Relaxed structures: InP0.6875Sb0.3125/InP on InP(001)

Each layer is strained to the substrate's lattice, and an alloy is one quasirandom cell.

A superlattice of the two layers (In48P42Sb6), relaxed in r2SCAN:
96
Lattice="8.3226 0 0 0 8.3226 0 0 0 36.5337" pbc="T T T"
In 0.108 0.001 0.757
In 4.044 8.319 0.759
In 0.003 4.169 0.927
In 4.162 4.166 0.922
P 2.086 4.173 2.42
P 6.24 4.171 2.435
P 2.079 8.318 2.352
Sb 6.237 8.313 2.403
In 2.079 2.055 3.861
In 2.094 6.275 3.892
In 6.238 2.194 4.032
In 6.227 6.129 4.065
P 0.049 2.07 5.42
P 4.106 2.071 5.428
P 0.052 6.259 5.44
P 4.109 6.257 5.497
In 4.023 4.129 6.908
In 0.117 4.158 6.862
In 0.012 0.01 6.958
In 4.154 0.042 7.003
P 2.061 0.034 8.499
P 6.27 0.073 8.487
P 2.048 4.114 8.479
Sb 6.253 4.141 8.532
In 2.073 6.211 9.89
In 1.989 2.1 10.048
In 6.227 6.424 10.068
In 6.393 1.954 10.229
P 0.088 2.096 11.777
Sb 4.128 2.078 11.796
Sb 0.052 6.23 11.761
Sb 4.089 6.212 11.779
In 0.172 0.125 13.37
In 0.005 4.043 13.472
In 3.953 8.302 13.539
In 4.187 4.146 13.627
Sb 6.271 0.007 15.007
P 2.054 4.133 15.041
P 2.01 0.021 15.126
P 6.294 4.121 15.06
In 2.073 2.104 16.6
In 6.279 6.119 16.645
In 2.041 6.212 16.551
In 6.243 2.171 16.695
P 0.022 2.105 18.133
P 4.134 2.105 18.116
P 0.024 6.205 18.125
P 4.138 6.209 18.051
In 4.159 8.302 19.544
In 0.024 4.157 19.636
In 4.132 4.175 19.602
In 0.002 8.316 19.575
P 6.233 8.314 21.045
P 2.088 4.163 21.118
P 6.231 4.164 21.067
P 2.089 8.314 21.054
In 6.234 2.074 22.538
In 6.238 6.244 22.549
In 2.087 2.061 22.558
In 2.082 6.255 22.568
P 4.165 2.074 24.038
P 8.317 2.074 24.024
P 4.165 6.245 24.042
P 8.317 6.245 24.035
In 4.163 -0.001 25.524
In 8.32 0.001 25.516
In 4.162 4.159 25.518
In 8.321 4.157 25.511
P 2.078 0.001 26.999
P 6.244 0 26.997
P 2.078 4.16 26.999
P 6.243 4.16 27
In 2.08 2.079 28.485
In 6.242 2.076 28.479
In 2.079 6.243 28.483
In 6.244 6.246 28.478
P 4.165 2.073 29.964
P 8.318 2.072 29.964
P 4.165 6.251 29.96
P 8.319 6.25 29.966
In 4.177 4.163 31.427
In 8.305 4.16 31.43
In 0.001 0.001 31.464
In 4.161 0 31.462
P 2.08 4.161 32.871
P 6.24 4.162 32.934
P 2.081 0.001 32.952
P 6.242 0.002 32.955
In 2.085 2.123 34.389
In 6.237 2.09 34.434
In 2.081 6.2 34.385
In 6.241 6.237 34.432
P 0.021 2.129 35.897
P 4.139 2.123 35.9
P 0.022 6.201 35.891
P 4.139 6.199 35.891
